Relaxed structures: Ca2Fe2N3

In Ca2Fe2N3, every Fe atom was replaced by V, Cr, Co or Ru. Each began in the structure of Ca2Fe2N3, and the atoms and the lattice relaxed within its symmetry.

Ca2V2N3 (C2/m), held on the lattice of Ca2Fe2N3, relaxed in PBEsol (Quantum ESPRESSO):
{"group": "C2/m", "cell": {"a": 9.734, "b": 3.229, "c": 5.536, "beta": 105.97}, "sites": [["Ca", "4i", 0.1054, 0.5, 0.3254], ["N", "2a", 0, 0, 0], ["N", "4i", 0.2143, 0.5, 0.7616], ["V", "4i", 0.1562, 0, 0.8826]]}
